Relaxed surfaces of Y2ZnSe4 (Pnma)

Miller indices refer to the conventional cell with roughly a = 14.0 Å, b = 8.2 Å, c = 6.6 Å. A slab's termination, or an adsorbate's site, needn't be the most stable one. Unless it was free, the lattice is the bulk crystal's, which may come from another functional.

A (101) slab (32 Se, 16 Y and 8 Zn atoms), relaxed in r2SCAN+rVV10 with the first 20 atoms held:
56
Lattice="8.1738 0 0 0 15.5135 0 0 0 27.1566" pbc="T T F"
Se 6.13 13.732 11.438
Se 2.043 13.881 11.699
Y 2.043 3.358 12.147
Y 2.043 11.096 12.188
Zn 6.13 5.478 12.473
Se 2.043 8.254 12.505
Se 6.13 7.958 12.557
Se 0.093 1.46 13.061
Se 3.994 1.46 13.061
Zn 2.043 0.021 13.549
Zn 6.13 12.703 13.607
Se 4.18 11.265 14.096
Se 8.081 11.265 14.096
Se 2.043 4.766 14.599
Se 6.13 4.47 14.652
Zn 2.043 7.247 14.684
Y 6.13 1.629 14.968
Y 6.13 9.366 15.01
Se 6.13 14.357 15.458
Se 2.043 14.506 15.719
Zn 6.13 15.235 7.946
Se 4.138 14.011 8.096
Se 8.123 14.011 8.096
Se 6.13 7.103 8.629
Se 2.043 7.5 8.599
Zn 2.043 9.802 9.01
Y 6.13 12.338 9.135
Se 6.13 1.701 9.336
Y 6.13 4.488 9.353
Se 2.043 1.853 9.755
Se 0.065 10.605 10.091
Se 4.022 10.605 10.091
Y 0.08 0.05 10.519
Y 4.007 0.05 10.519
Y 4.114 7.763 10.515
Y 8.147 7.763 10.515
Se 4.141 4.956 11.104
Se 8.12 4.956 11.104
Se 0.054 7.769 16.053
Se 4.033 7.769 16.053
Y 0.027 4.962 16.641
Y 4.06 4.962 16.641
Y 4.167 12.674 16.637
Y 8.093 12.674 16.637
Se 4.152 2.119 17.065
Se 8.109 2.119 17.065
Se 6.13 10.871 17.402
Y 2.043 8.236 17.804
Se 2.043 11.024 17.821
Y 2.043 0.387 18.021
Zn 6.13 2.922 18.147
Se 2.043 5.621 18.527
Se 6.13 5.224 18.558
Se 0.051 14.227 19.061
Se 4.036 14.227 19.061
Zn 2.043 13.003 19.21

A (101) slab (32 Se, 16 Y and 8 Zn atoms), relaxed in r2SCAN+rVV10 with the first 21 atoms held:
56
Lattice="8.1738 0 0 0 15.5135 0 0 0 26.7256" pbc="T T F"
Se 4.18 7.721 11.112
Se 8.081 7.721 11.112
Se 6.13 1.007 11.495
Se 2.043 1.156 11.756
Y 2.043 6.147 12.204
Y 2.043 13.884 12.246
Zn 6.13 8.267 12.53
Se 6.13 10.747 12.615
Se 2.043 11.043 12.563
Se 0.093 4.249 13.118
Se 3.994 4.249 13.118
Zn 2.043 2.81 13.607
Zn 6.13 15.492 13.665
Se 4.18 14.054 14.154
Se 8.081 14.054 14.154
Se 6.13 7.259 14.709
Se 2.043 7.555 14.657
Zn 2.043 10.036 14.742
Y 6.13 4.418 15.026
Y 6.13 12.155 15.068
Se 6.13 1.632 15.516
Zn 2.043 7.062 7.941
Zn 6.13 2.521 8.007
Se 4.14 1.287 8.153
Se 8.121 1.287 8.153
Se 2.043 10.311 8.647
Se 6.13 9.939 8.674
Zn 2.043 12.614 9.089
Y 6.13 15.124 9.187
Y 6.13 7.297 9.301
Se 6.13 4.494 9.401
Se 2.043 4.62 9.826
Se 0.056 13.397 10.167
Se 4.031 13.397 10.167
Y 0.071 2.821 10.58
Y 4.015 2.821 10.58
Y 4.114 10.545 10.571
Y 8.147 10.545 10.571
Se 2.043 1.564 15.613
Se 0.042 10.543 16.092
Se 4.045 10.543 16.092
Y 0.031 7.777 16.693
Y 4.056 7.777 16.693
Y 4.094 15.354 16.697
Y 8.167 15.354 16.697
Se 4.22 4.912 17.163
Se 8.041 4.912 17.163
Se 6.13 13.665 17.497
Y 2.043 3.273 17.713
Se 2.043 13.716 17.662
Y 2.043 11.046 17.849
Zn 6.13 5.793 18.287
Se 6.13 8.083 18.621
Se 2.043 8.376 18.561
Se 0.843 1.313 19.221
Se 3.244 1.313 19.221

A (001) slab (32 Se, 16 Y and 8 Zn atoms), relaxed in r2SCAN+rVV10:
56
Lattice="8.1738 0 0 0 14.05 0 0 0 30.4913" pbc="T T F"
Zn 6.13 12.841 8.076
Se 6.13 1.113 8.562
Se 4.155 11.662 8.694
Se 8.105 11.662 8.694
Se 2.043 1.581 8.866
Y 0.028 0.056 10.126
Y 4.059 0.056 10.126
Y 6.13 10.69 10.379
Y 2.043 3.397 10.839
Zn 2.043 8.436 11.157
Se 2.043 6.079 11.608
Se 6.13 12.995 11.847
Se 0.03 9.379 11.938
Se 4.057 9.379 11.938
Se 2.043 12.933 11.888
Se 6.13 5.628 12.011
Se 0.06 2.156 12.174
Se 4.027 2.156 12.174
Zn 2.043 0.951 13.149
Y 4.154 6.914 13.483
Y 8.106 6.914 13.483
Y 2.043 10.735 13.6
Y 6.13 3.382 13.677
Zn 6.13 12.915 14.235
Se 2.043 8.18 14.954
Se 6.13 8.084 15.118
Se 4.164 11.72 15.219
Se 8.097 11.72 15.219
Se 4.164 4.695 15.272
Se 8.097 4.695 15.272
Se 6.13 1.059 15.374
Se 2.043 1.155 15.537
Zn 6.13 5.89 16.257
Y 6.13 10.407 16.815
Y 2.043 3.71 16.891
Y 4.154 13.939 17.008
Y 8.106 13.939 17.008
Zn 2.043 7.976 17.342
Se 0.06 9.181 18.317
Se 4.027 9.181 18.317
Se 6.13 12.653 18.481
Se 0.03 2.354 18.553
Se 4.057 2.354 18.553
Se 2.043 5.908 18.603
Se 6.13 5.97 18.644
Se 2.043 13.104 18.883
Zn 2.043 1.411 19.335
Y 2.043 10.422 19.652
Y 6.13 3.665 20.112
Y 0.028 7.081 20.366
Y 4.059 7.081 20.366
Se 2.043 8.606 21.625
Se 4.155 4.637 21.797
Se 8.105 4.637 21.797
Se 6.13 8.138 21.929
Zn 6.13 5.816 22.416

A (111) slab (48 Se, 24 Y and 12 Zn atoms), relaxed in r2SCAN+rVV10 with the first 40 atoms held:
84
Lattice="10.4917 0 0 4.1238 14.9554 0 0 0 30.6475" pbc="T T F"
Se 6.226 2.691 12.518
Se 12.074 13.808 12.464
Se 4.712 6.538 12.612
Zn 5.323 8.942 12.681
Se 3.143 10.11 12.678
Y 0 0 12.991
Y 2.062 7.478 12.991
Se 11.472 4.845 13.304
Zn 9.292 6.013 13.301
Se 9.904 8.417 13.369
Se 2.541 1.148 13.517
Se 8.389 12.265 13.464
Zn 10.569 13.156 14.218
Se 9.555 1.773 15.034
Se 6.183 9.272 14.975
Se 7.787 5.383 15.062
Se 4.658 13.115 15.082
Y 6.852 2.693 15.318
Y 1.606 3.041 15.444
Y 5.246 6.6 15.398
Y 8.885 10.159 15.351
Y 7.308 14.077 15.398
Y 3.64 10.506 15.478
Se 5.834 0.085 15.713
Se 2.704 7.817 15.734
Se 4.309 3.928 15.82
Se 11.429 11.427 15.761
Zn 10.415 0.043 16.578
Se 2.102 0.935 17.332
Se 7.95 12.052 17.278
Se 11.08 4.782 17.427
Zn 11.691 7.187 17.495
Se 9.511 8.354 17.492
Y 8.43 5.722 17.805
Y 10.492 13.199 17.805
Se 7.348 3.09 18.118
Zn 5.169 4.257 18.115
Se 5.78 6.662 18.183
Se 4.266 10.509 18.278
Se 13.033 14.347 18.331
Se 1.554 0.833 7.495
Y 3.815 1.68 8.55
Se 6.381 2.899 8.618
Se 12.612 13.973 8.648
Zn 0.203 0.002 9.247
Se 10.221 11.026 10.019
Se 11.812 7.132 10.246
Y 7.369 0.877 10.358
Se 3.111 3.604 10.38
Se 8.776 14.776 10.372
Y 12.849 12.023 10.573
Y 10.917 4.528 10.667
Y 5.758 4.621 10.713
Y 9.374 8.466 10.69
Se 6.755 9.498 10.784
Y 7.732 12.091 10.813
Se 9.951 1.879 10.916
Se 5.056 13.152 10.913
Se 8.365 5.74 10.963
Zn 4.075 1.757 11.811
Zn 6.465 11.401 19.131
Se 5.397 0.044 19.796
Se 3.61 3.557 19.779
Se 12.47 7.653 19.842
Se 11.145 11.332 19.989
Y 4.836 8.289 20.092
Y 9.792 8.847 20.124
Y 2.619 0.812 20.203
Y 13.832 12.548 20.159
Y 11.652 4.939 20.282
Y 7.925 1.355 20.413
Se 10.624 2.24 20.53
Se 9.076 6.142 20.58
Se 7.213 9.627 20.649
Se 5.919 13.173 20.71
Zn 10.678 13.398 21.135
Zn 7.119 5.334 21.665
Se 5.199 6.566 22.247
Se 12.627 14.152 22.181
Se 7.008 3.09 22.397
Y 4.301 3.855 22.436
Zn 1.304 2.654 22.606
Se 3.194 1.285 22.92
Se 1.729 4.935 23.018

A (201) slab (48 Se, 24 Y and 12 Zn atoms), relaxed in r2SCAN+rVV10 with the first 35 atoms held:
84
Lattice="8.1738 0 0 0 19.2475 0 0 0 29.7671" pbc="T T F"
Se 6.13 6.388 12.451
Se 6.13 15.953 12.514
Se 2.043 16.251 12.556
Se 2.043 6.449 12.746
Y 6.13 9.188 12.848
Y 0 4.496 12.991
Y 4.087 4.496 12.991
Y 2.043 19.051 13.134
Se 6.13 2.542 13.236
Se 6.13 11.988 13.426
Se 2.043 2.603 13.531
Se 2.043 12.286 13.468
Zn 2.043 14.618 14.316
Zn 6.13 0.893 14.981
Se 4.18 9.044 14.95
Se 8.081 9.044 14.95
Se 4.18 18.621 15.001
Se 8.081 18.621 15.001
Y 6.13 16.533 15.282
Y 0 11.872 15.392
Y 4.087 11.872 15.392
Y 2.043 7.21 15.501
Zn 2.043 3.603 15.803
Se 0.093 5.122 15.783
Se 3.994 5.122 15.783
Se 0.093 14.699 15.834
Se 3.994 14.699 15.834
Zn 6.13 9.125 16.467
Se 6.13 1.892 17.253
Se 6.13 11.457 17.316
Se 2.043 11.755 17.357
Se 2.043 1.954 17.547
Y 6.13 4.693 17.65
Y 0 0 17.793
Y 4.087 0 17.793
Se 6.13 10.84 7.434
Se 2.043 1.723 7.613
Se 2.043 10.87 7.955
Se 6.13 7.079 8.189
Y 4.138 9.07 8.331
Y 8.122 9.07 8.331
Se 2.043 7.024 8.506
Y 6.13 13.447 8.495
Se 6.13 16.184 8.526
Se 2.043 16.849 8.623
Y 2.043 4.074 8.745
Zn 2.043 19.221 9.222
Zn 6.13 5.665 10.087
Se 4.329 3.899 10.212
Se 7.932 3.899 10.212
Se 4.12 13.49 10.308
Se 8.14 13.49 10.308
Y 0.017 16.418 10.467
Y 4.07 16.418 10.467
Y 6.13 1.676 10.638
Y 2.043 11.599 10.683
Zn 2.043 7.916 10.831
Se 0.119 -0.001 10.985
Se 3.968 -0.001 10.985
Se 0.122 9.49 11.037
Se 3.964 9.49 11.037
Zn 6.13 13.691 11.782
Y 2.043 14.486 18.069
Se 6.13 17.315 18.059
Se 6.13 7.481 18.153
Se 2.043 7.838 18.345
Se 2.043 17.348 18.321
Zn 6.13 15.237 19.228
Zn 2.043 10.301 19.318
Se 4.102 4.675 19.794
Se 8.159 4.675 19.794
Se 4.184 14.097 19.891
Se 8.077 14.097 19.891
Y 6.13 12.039 19.991
Y 4.213 7.637 20.112
Y 8.048 7.637 20.112
Y 2.043 2.619 20.17
Zn 2.043 18.702 20.317
Se 0.062 0.713 20.586
Se 4.025 0.713 20.586
Se 0.06 10.263 20.735
Se 4.027 10.263 20.735
Zn 6.13 5.023 21.008
Se 6.13 7.084 22.123
